Relaxed structures from a DFT study of interstitial Cr at the Frank partial of interstitial type in Si (Fd-3m)

They can include metastable forms and reference structures, such as a clean host or a free molecule. Learned potentials proposed many of the starting structures, and made any amorphous part.

The defect in the dipole's cell (CrSi624, charge +1, net moment 5 μB), relaxed in r2SCAN:
625
Lattice="20.0514 -20.3168 -0.0005 20.2121 20.3168 -0.0013 0 0 15.3992" pbc="T T T"
Si 25.358 -12.394 0.02
Si 18.647 -9.76 0.018
Si 14.118 -9.163 0.003
Si 20.896 -9.014 0.039
Si 14.132 -6.771 0.042
Si 18.796 9.021 0.038
Si 25.578 9.192 0.002
Si 21.044 9.772 0.017
Si 14.337 12.399 0.02
Si 25.372 -10.051 0.058
Si 27.656 -9.523 0.102
Si 27.653 -7.141 0.119
Si 20.917 -6.663 0.079
Si 29.918 -6.565 0.131
Si 23.197 -5.98 0.1
Si 16.367 -5.9 0.067
Si 23.236 -3.605 0.143
Si 16.377 -3.52 0.118
Si 11.798 -2.811 0.119
Si 18.655 -2.741 0.13
Si 21.03 2.752 0.126
Si 27.925 2.873 0.138
Si 23.311 3.533 0.123
Si 16.448 3.605 0.139
Si 23.323 5.915 0.064
Si 16.492 5.981 0.099
Si 9.776 6.561 0.131
Si 18.77 6.671 0.078
Si 25.552 6.8 0.053
Si 12.04 7.142 0.119
Si 12.038 9.524 0.102
Si 14.321 10.056 0.058
Si 29.941 -4.169 0.176
Si 25.527 -2.913 0.164
Si 18.696 -0.369 0.194
Si 20.968 0.381 0.207
Si 14.162 2.894 0.167
Si 9.757 4.165 0.176
Si 25.509 -0.502 0.308
Si 14.171 0.473 0.279
Si 11.911 -0.295 0.425
Si 27.842 0.222 0.529
Si 8.301 -1.338 1.471
Si 31.388 1.358 1.485
Si 6.013 -1.135 1.596
Si 33.677 1.147 1.603
Si 19.748 -19.147 1.749
Si 35.846 -1.946 1.737
Si 33.736 -1.115 1.655
Si 5.954 1.126 1.654
Si 3.844 1.956 1.738
Si 37.813 1.98 1.732
Si 22.089 18.35 1.73
Si 19.942 19.159 1.748
Si 17.563 -15.996 1.835
Si 6.385 -4.765 1.839
Si 8.503 -3.633 1.839
Si 31.19 3.655 1.837
Si 33.31 4.786 1.837
Si 22.13 16.009 1.833
Si 24.118 -16.061 1.868
Si 19.757 -15.204 1.853
Si 26.442 -13.252 1.944
Si 13.082 -13.205 1.867
Si 19.754 -12.873 1.897
Si 15.266 -12.231 1.887
Si 21.989 -12.146 1.919
Si 15.272 -9.873 1.925
Si 10.81 -9.572 1.891
Si 17.501 -9.019 1.946
Si 10.855 -7.193 1.887
Si 33.332 -4.733 1.898
Si 35.626 -4.246 1.868
Si 6.362 4.739 1.897
Si 28.842 7.218 1.888
Si 22.193 9.033 1.944
Si 28.887 9.597 1.89
Si 24.419 9.894 1.925
Si 17.705 12.155 1.918
Si 24.43 12.25 1.885
Si 19.939 12.884 1.896
Si 26.613 13.226 1.865
Si 13.252 13.258 1.945
Si 19.937 15.215 1.852
Si 28.74 -10.441 2.031
Si 22.009 -9.811 1.961
Si 24.284 -9.186 1.985
Si 31.002 -7.496 2.042
Si 24.305 -6.823 2.023
Si 17.516 -6.658 1.988
Si 26.586 -6.21 2.048
Si 12.976 -6.031 1.97
Si 19.778 -5.884 2.008
Si 12.964 -3.595 2.035
Si 19.808 -3.521 2.05
Si 24.468 2.75 2.05
Si 19.88 3.531 2.049
Si 26.723 3.617 2.041
Si 19.912 5.895 2.006
Si 26.721 6.056 1.972
Si 13.106 6.208 2.047
Si 22.174 6.67 1.988
Si 15.386 6.827 2.021
Si 8.694 7.496 2.041
Si 15.409 9.191 1.985
Si 17.683 9.819 1.96
Si 10.955 10.442 2.031
Si 26.62 -3.803 2.088
Si 28.904 -3.183 2.143
Si 22.096 -2.792 2.07
Si 15.224 -2.737 2.05
Si 22.119 -0.415 2.128
Si 17.563 0.422 2.127
Si 17.591 2.798 2.067
Si 10.79 3.157 2.135
Si 13.069 3.801 2.082
Si 15.298 -0.341 2.177
Si 24.384 0.356 2.186
Si 10.876 0.719 2.424
Si 28.848 -0.763 2.506
Si 8.826 -0.068 3.334
Si 30.889 0.081 3.354
Si 5.036 -1.925 3.543
Si 34.655 1.94 3.549
Si 32.551 -1.591 3.582
Si 2.881 -1.158 3.646
Si 36.809 1.17 3.647
Si 7.153 1.596 3.574
Si 20.759 -18.343 3.679
Si 36.844 -1.143 3.662
Si 2.845 1.155 3.662
Si 18.93 18.354 3.678
Si 20.833 -16.001 3.773
Si 23.049 -15.263 3.796
Si 16.468 -15.228 3.765
Si 16.432 -12.906 3.808
Si 23.078 -12.95 3.841
Si 18.644 -12.1 3.825
Si 11.955 -10.23 3.816
Si 9.706 -6.539 3.802
Si 5.181 -4.215 3.755
Si 9.726 -4.149 3.787
Si 32.25 -3.876 3.821
Si 7.445 3.881 3.819
Si 29.968 4.172 3.785
Si 34.512 4.23 3.753
Si 29.99 6.562 3.802
Si 32.124 7.722 3.794
Si 27.739 10.253 3.815
Si 21.05 12.112 3.824
Si 27.784 12.617 3.794
Si 23.261 12.923 3.806
Si 16.615 12.958 3.84
Si 23.226 15.244 3.764
Si 16.645 15.272 3.796
Si 18.861 16.012 3.773
Si 25.358 -12.394 3.87
Si 25.372 -10.051 3.908
Si 18.648 -9.759 3.867
Si 14.116 -9.164 3.853
Si 20.897 -9.012 3.889
Si 14.132 -6.772 3.892
Si 20.92 -6.661 3.929
Si 23.199 -5.974 3.95
Si 16.367 -5.9 3.917
Si 23.326 5.914 3.915
Si 16.492 5.981 3.949
Si 18.77 6.67 3.928
Si 25.559 6.792 3.892
Si 18.796 9.021 3.888
Si 25.579 9.185 3.851
Si 21.044 9.772 3.866
Si 14.321 10.056 3.908
Si 14.337 12.399 3.87
Si 27.657 -9.523 3.953
Si 27.654 -7.141 3.97
Si 29.92 -6.567 3.984
Si 29.942 -4.173 4.036
Si 23.24 -3.598 3.991
Si 16.378 -3.52 3.967
Si 25.526 -2.89 4.019
Si 11.797 -2.812 3.969
Si 18.656 -2.739 3.979
Si 18.705 -0.367 4.042
Si 20.98 0.378 4.043
Si 21.033 2.75 3.977
Si 27.9 2.83 3.969
Si 14.162 2.894 4.016
Si 23.31 3.533 3.967
Si 16.448 3.605 3.989
Si 9.757 4.164 4.026
Si 9.776 6.561 3.981
Si 12.04 7.142 3.968
Si 12.038 9.523 3.952
Si 25.517 -0.468 4.133
Si 14.171 0.473 4.129
Si 11.911 -0.295 4.275
Si 27.772 0.312 4.293
Si 8.3 -1.338 5.321
Si 31.397 1.357 5.336
Si 6.012 -1.135 5.446
Si 33.744 -1.115 5.513
Si 5.953 1.126 5.504
Si 33.684 1.147 5.454
Si 19.748 -19.147 5.599
Si 35.852 -1.947 5.591
Si 3.843 1.956 5.588
Si 37.813 1.98 5.583
Si 22.088 18.35 5.58
Si 19.941 19.159 5.599
Si 24.118 -16.062 5.718
Si 17.563 -15.995 5.684
Si 19.757 -15.204 5.702
Si 13.083 -13.206 5.715
Si 19.755 -12.873 5.746
Si 15.266 -12.231 5.736
Si 10.808 -9.573 5.74
Si 10.855 -7.194 5.736
Si 6.385 -4.766 5.689
Si 33.334 -4.734 5.748
Si 35.628 -4.247 5.719
Si 8.503 -3.633 5.688
Si 31.193 3.654 5.685
Si 6.362 4.739 5.747
Si 33.311 4.785 5.687
Si 28.839 7.216 5.735
Si 28.886 9.595 5.738
Si 24.43 12.25 5.734
Si 19.939 12.884 5.745
Si 26.612 13.226 5.713
Si 19.937 15.215 5.702
Si 22.13 16.009 5.683
Si 26.442 -13.252 5.794
Si 21.989 -12.145 5.768
Si 15.273 -9.874 5.774
Si 22.009 -9.81 5.81
Si 24.285 -9.184 5.835
Si 17.501 -9.019 5.796
Si 17.516 -6.657 5.837
Si 12.976 -6.031 5.82
Si 26.719 6.051 5.817
Si 22.174 6.671 5.835
Si 22.193 9.033 5.794
Si 15.409 9.19 5.835
Si 17.683 9.819 5.81
Si 24.419 9.893 5.771
Si 17.705 12.154 5.768
Si 13.253 13.257 5.795
Si 28.74 -10.442 5.881
Si 31.003 -7.499 5.892
Si 24.306 -6.821 5.871
Si 26.586 -6.204 5.897
Si 19.779 -5.883 5.857
Si 26.622 -3.796 5.933
Si 12.965 -3.595 5.884
Si 19.809 -3.52 5.899
Si 22.097 -2.789 5.917
Si 15.225 -2.737 5.899
Si 24.467 2.749 5.897
Si 17.592 2.798 5.916
Si 19.879 3.531 5.897
Si 26.725 3.613 5.88
Si 13.069 3.801 5.932
Si 19.913 5.894 5.855
Si 13.106 6.207 5.896
Si 15.386 6.827 5.871
Si 8.694 7.496 5.891
Si 10.955 10.44 5.881
Si 28.9 -3.153 5.986
Si 22.121 -0.413 5.974
Si 15.3 -0.341 6.026
Si 17.566 0.422 5.973
Si 24.385 0.353 6.027
Si 10.791 3.157 5.985
Si 28.819 -0.712 6.28
Si 10.876 0.719 6.274
Si 8.825 -0.068 7.183
Si 30.867 0.079 7.192
Si 5.035 -1.926 7.393
Si 32.538 -1.588 7.429
Si 7.153 1.596 7.424
Si 34.657 1.941 7.4
Si 20.758 -18.343 7.53
Si 2.88 -1.158 7.496
Si 36.847 -1.143 7.515
Si 2.844 1.155 7.513
Si 36.811 1.17 7.498
Si 18.932 18.354 7.53
Si 20.832 -16.001 7.623
Si 23.049 -15.263 7.645
Si 16.471 -15.227 7.615
Si 5.181 -4.215 7.604
Si 9.726 -4.149 7.636
Si 29.969 4.173 7.631
Si 34.516 4.231 7.602
Si 29.99 6.563 7.648
Si 32.125 7.723 7.643
Si 27.784 12.617 7.642
Si 23.226 15.244 7.614
Si 16.646 15.272 7.646
Si 18.861 16.012 7.623
Si 16.432 -12.906 7.657
Si 23.078 -12.95 7.69
Si 25.358 -12.393 7.719
Si 18.645 -12.099 7.675
Si 11.955 -10.23 7.665
Si 18.648 -9.759 7.717
Si 14.116 -9.164 7.702
Si 20.897 -9.011 7.738
Si 14.132 -6.772 7.741
Si 9.706 -6.539 7.651
Si 32.251 -3.874 7.669
Si 7.445 3.881 7.668
Si 25.557 6.795 7.734
Si 18.796 9.021 7.738
Si 25.578 9.187 7.698
Si 21.044 9.772 7.715
Si 27.739 10.254 7.663
Si 21.05 12.112 7.674
Si 14.337 12.399 7.72
Si 23.261 12.922 7.655
Si 16.616 12.958 7.691
Si 25.372 -10.05 7.757
Si 27.657 -9.522 7.802
Si 27.654 -7.14 7.817
Si 20.92 -6.66 7.778
Si 29.918 -6.563 7.829
Si 23.199 -5.973 7.799
Si 16.367 -5.9 7.766
Si 23.241 -3.597 7.838
Si 16.379 -3.52 7.817
Si 11.797 -2.812 7.818
Si 18.657 -2.739 7.827
Si 21.031 2.751 7.825
Si 27.899 2.833 7.812
Si 23.308 3.536 7.81
Si 16.448 3.605 7.838
Si 23.325 5.916 7.763
Si 16.492 5.98 7.799
Si 9.776 6.561 7.831
Si 18.77 6.67 7.777
Si 12.04 7.141 7.819
Si 12.038 9.523 7.802
Si 14.321 10.056 7.758
Si 29.94 -4.167 7.869
Si 25.526 -2.888 7.865
Si 18.704 -0.367 7.89
Si 20.979 0.379 7.888
Si 14.162 2.894 7.866
Si 9.757 4.164 7.875
Si 25.516 -0.466 7.978
Si 14.171 0.473 7.978
Si 11.911 -0.295 8.124
Si 27.771 0.314 8.114
Si 8.3 -1.338 9.17
Si 31.389 1.357 9.176
Si 6.013 -1.136 9.296
Si 33.677 1.147 9.302
Si 35.846 -1.946 9.44
Si 33.736 -1.114 9.359
Si 5.954 1.126 9.354
Si 3.844 1.956 9.438
Si 37.812 1.98 9.434
Si 22.089 18.35 9.432
Si 19.747 -19.147 9.451
Si 17.564 -15.995 9.534
Si 6.385 -4.765 9.538
Si 8.503 -3.633 9.538
Si 31.199 3.656 9.527
Si 33.315 4.787 9.535
Si 22.131 16.008 9.533
Si 19.942 19.158 9.451
Si 24.118 -16.061 9.568
Si 19.758 -15.204 9.553
Si 26.442 -13.252 9.643
Si 13.084 -13.204 9.563
Si 19.754 -12.873 9.596
Si 15.267 -12.23 9.585
Si 21.989 -12.145 9.618
Si 15.273 -9.873 9.623
Si 10.809 -9.571 9.588
Si 17.501 -9.018 9.645
Si 10.855 -7.193 9.585
Si 33.333 -4.734 9.596
Si 35.627 -4.246 9.568
Si 6.362 4.739 9.597
Si 28.841 7.221 9.581
Si 22.192 9.034 9.644
Si 28.887 9.598 9.586
Si 24.419 9.895 9.618
Si 17.705 12.154 9.618
Si 24.429 12.251 9.583
Si 19.939 12.884 9.596
Si 26.613 13.226 9.563
Si 13.253 13.257 9.644
Si 19.937 15.215 9.552
Si 28.74 -10.441 9.729
Si 22.009 -9.81 9.66
Si 24.285 -9.185 9.684
Si 31.002 -7.496 9.739
Si 24.305 -6.822 9.719
Si 17.516 -6.657 9.687
Si 26.586 -6.207 9.746
Si 12.976 -6.031 9.669
Si 19.779 -5.884 9.706
Si 12.964 -3.595 9.733
Si 19.809 -3.52 9.747
Si 15.224 -2.737 9.748
Si 24.467 2.754 9.738
Si 19.879 3.531 9.745
Si 26.721 3.626 9.715
Si 19.912 5.895 9.705
Si 26.718 6.061 9.66
Si 13.107 6.207 9.747
Si 22.173 6.671 9.683
Si 15.386 6.827 9.72
Si 8.694 7.496 9.74
Si 15.409 9.19 9.685
Si 17.683 9.819 9.66
Si 10.955 10.442 9.73
Si 26.62 -3.799 9.778
Si 28.903 -3.175 9.83
Si 22.097 -2.79 9.764
Si 22.118 -0.414 9.819
Si 17.563 0.422 9.82
Si 17.591 2.799 9.766
Si 10.791 3.157 9.835
Si 13.069 3.8 9.782
Si 15.298 -0.341 9.875
Si 24.38 0.361 9.866
Si 28.847 -0.73 10.075
Si 10.877 0.719 10.124
Si 8.826 -0.068 11.033
Si 30.868 0.084 11.04
Si 5.037 -1.926 11.243
Si 34.65 1.94 11.25
Si 32.535 -1.588 11.278
Si 2.882 -1.158 11.346
Si 36.805 1.17 11.348
Si 7.154 1.596 11.273
Si 20.76 -18.343 11.379
Si 36.841 -1.143 11.365
Si 2.846 1.155 11.362
Si 18.928 18.354 11.379
Si 20.833 -16.001 11.473
Si 23.049 -15.263 11.495
Si 16.47 -15.228 11.465
Si 16.432 -12.906 11.507
Si 23.078 -12.95 11.54
Si 18.645 -12.099 11.525
Si 11.957 -10.226 11.514
Si 9.707 -6.538 11.5
Si 5.182 -4.215 11.454
Si 9.726 -4.148 11.486
Si 32.251 -3.876 11.518
Si 7.445 3.881 11.518
Si 29.987 4.188 11.474
Si 34.515 4.23 11.452
Si 29.994 6.574 11.494
Si 32.129 7.728 11.492
Si 25.577 9.195 11.547
Si 27.74 10.256 11.512
Si 21.05 12.113 11.524
Si 27.784 12.619 11.492
Si 23.262 12.922 11.506
Si 16.615 12.959 11.54
Si 23.226 15.243 11.464
Si 16.645 15.272 11.496
Si 18.86 16.012 11.473
Si 25.358 -12.394 11.569
Si 25.372 -10.051 11.607
Si 18.648 -9.759 11.567
Si 14.118 -9.163 11.551
Si 20.897 -9.012 11.588
Si 14.132 -6.771 11.591
Si 20.919 -6.661 11.627
Si 23.2 -5.975 11.648
Si 16.366 -5.9 11.615
Si 27.914 2.863 11.635
Si 23.323 5.917 11.614
Si 16.492 5.981 11.649
Si 18.77 6.671 11.627
Si 25.552 6.803 11.574
Si 18.796 9.021 11.588
Si 21.044 9.772 11.566
Si 14.321 10.056 11.608
Si 14.337 12.399 11.57
Si 27.657 -9.524 11.651
Si 27.654 -7.142 11.666
Si 29.919 -6.565 11.679
Si 29.941 -4.17 11.723
Si 23.239 -3.598 11.685
Si 16.377 -3.52 11.666
Si 25.53 -2.898 11.717
Si 11.798 -2.811 11.669
Si 18.655 -2.741 11.675
Si 18.696 -0.369 11.738
Si 20.968 0.38 11.727
Si 21.03 2.752 11.676
Si 14.162 2.894 11.716
Si 23.31 3.534 11.651
Si 16.448 3.605 11.688
Si 9.757 4.165 11.725
Si 9.776 6.561 11.68
Si 12.04 7.142 11.668
Si 12.038 9.524 11.651
Si 25.507 -0.473 11.811
Si 14.171 0.473 11.828
Si 27.819 0.304 11.893
Si 11.912 -0.295 11.974
Si 8.301 -1.338 13.021
Si 31.381 1.355 13.031
Si 6.014 -1.135 13.146
Si 33.729 -1.115 13.211
Si 5.954 1.126 13.204
Si 33.671 1.147 13.153
Si 19.747 -19.147 13.299
Si 35.841 -1.945 13.29
Si 3.845 1.956 13.287
Si 37.812 1.98 13.282
Si 22.089 18.35 13.28
Si 19.942 19.159 13.298
Si 24.118 -16.061 13.418
Si 17.563 -15.995 13.384
Si 19.757 -15.204 13.403
Si 13.083 -13.204 13.414
Si 19.754 -12.873 13.446
Si 15.266 -12.23 13.436
Si 10.813 -9.567 13.439
Si 10.856 -7.19 13.436
Si 6.386 -4.766 13.389
Si 33.332 -4.733 13.446
Si 35.626 -4.246 13.418
Si 8.504 -3.634 13.388
Si 31.199 3.656 13.377
Si 6.362 4.739 13.446
Si 33.316 4.787 13.386
Si 28.854 7.233 13.432
Si 28.889 9.609 13.438
Si 24.43 12.25 13.435
Si 19.939 12.884 13.445
Si 26.613 13.225 13.414
Si 19.937 15.215 13.402
Si 22.131 16.008 13.383
Si 26.442 -13.252 13.493
Si 21.989 -12.146 13.468
Si 15.272 -9.874 13.473
Si 22.009 -9.811 13.51
Si 24.285 -9.186 13.534
Si 17.5 -9.02 13.495
Si 17.514 -6.659 13.537
Si 12.977 -6.029 13.519
Si 26.739 3.7 13.549
Si 26.712 6.119 13.516
Si 22.173 6.672 13.535
Si 22.193 9.034 13.494
Si 15.408 9.191 13.534
Si 17.683 9.819 13.51
Si 24.419 9.893 13.472
Si 17.705 12.155 13.468
Si 13.252 13.258 13.494
Si 28.74 -10.441 13.58
Si 31.002 -7.496 13.59
Si 24.305 -6.823 13.57
Si 26.586 -6.211 13.595
Si 19.776 -5.889 13.556
Si 26.625 -3.804 13.629
Si 12.965 -3.593 13.584
Si 19.8 -3.527 13.598
Si 22.091 -2.811 13.617
Si 15.225 -2.736 13.599
Si 17.591 2.799 13.616
Si 24.454 2.761 13.593
Si 19.878 3.532 13.597
Si 13.069 3.801 13.632
Si 19.912 5.895 13.555
Si 13.106 6.208 13.596
Si 15.386 6.828 13.57
Si 8.694 7.496 13.59
Si 10.955 10.442 13.58
Si 28.904 -3.171 13.682
Si 22.054 -0.438 13.675
Si 15.299 -0.341 13.726
Si 24.307 0.308 13.712
Si 17.564 0.423 13.673
Si 10.791 3.157 13.685
Cr 26.679 1.158 13.942
Si 28.825 -0.734 13.981
Si 10.877 0.719 13.974
Si 8.826 -0.068 14.883
Si 30.856 0.09 14.901
Si 5.037 -1.926 15.093
Si 32.525 -1.587 15.13
Si 7.154 1.597 15.123
Si 34.651 1.94 15.098
Si 20.76 -18.343 15.228
Si 2.882 -1.158 15.195
Si 36.845 -1.143 15.212
Si 2.846 1.155 15.212
Si 36.807 1.17 15.196
Si 18.931 18.354 15.227
Si 20.833 -16.001 15.323
Si 23.049 -15.263 15.345
Si 16.469 -15.228 15.315
Si 5.182 -4.215 15.304
Si 9.726 -4.148 15.336
Si 29.988 4.189 15.323
Si 34.513 4.23 15.303
Si 32.13 7.728 15.343
Si 27.784 12.619 15.344
Si 23.226 15.243 15.314
Si 16.645 15.272 15.346
Si 18.86 16.012 15.323
Si 16.431 -12.907 15.357
Si 23.078 -12.95 15.39
Si 18.644 -12.1 15.375
Si 11.957 -10.226 15.366
Si 9.707 -6.538 15.351
Si 32.25 -3.875 15.369
Si 7.445 3.881 15.368
Si 29.995 6.576 15.351
Si 27.74 10.255 15.366
Si 21.05 12.113 15.374
Si 23.262 12.922 15.356
Si 16.615 12.959 15.39
